Relaxed crystal structures

K2CoPdF6 (I4/m), relaxed in HSE06:
{"group": "I4/m", "cell": {"a": 5.889, "c": 8.428}, "sites": [["K", "4d", 0, 0.5, 0.25], ["Co", "2a", 0, 0, 0], ["Pd", "2b", 0, 0, 0.5], ["F", "4e", 0, 0, 0.2419], ["F", "8h", 0.2055, 0.2783, 0]]}

AgCoF5 (C2/m), relaxed in r2SCAN+U:
{"group": "C2/m", "cell": {"a": 7.274, "b": 7.869, "c": 3.866, "beta": 116.17}, "sites": [["Co", "2a", 0, 0, 0], ["Ag", "2b", 0, 0.5, 0], ["F", "2c", 0, 0, 0.5], ["F", "4g", 0, 0.2342, 0], ["F", "4i", 0.2976, 0, 0.2504]]}

KCoPdF6 (P1), relaxed in r2SCAN+U:
{"group": "P1", "cell": {"a": 5.603, "b": 5.633, "c": 5.718, "alpha": 119.48, "beta": 118.85, "gamma": 90.25}, "sites": [["K", "1a", 0, 0, 0], ["Co", "1a", 0.2518, 0.7483, 0.4989], ["Pd", "1a", 0.7521, 0.2488, 0.4997], ["F", "1a", 0.0056, 0.5029, 0.0277], ["F", "1a", 0.0454, 0.4716, 0.5259], ["F", "1a", 0.4635, 0.0289, 0.4813], ["F", "1a", 0.4952, 0.9952, 0.9706], ["F", "1a", 0.5395, 0.5298, 0.4994], ["F", "1a", 0.9608, 0.9636, 0.4925]]}
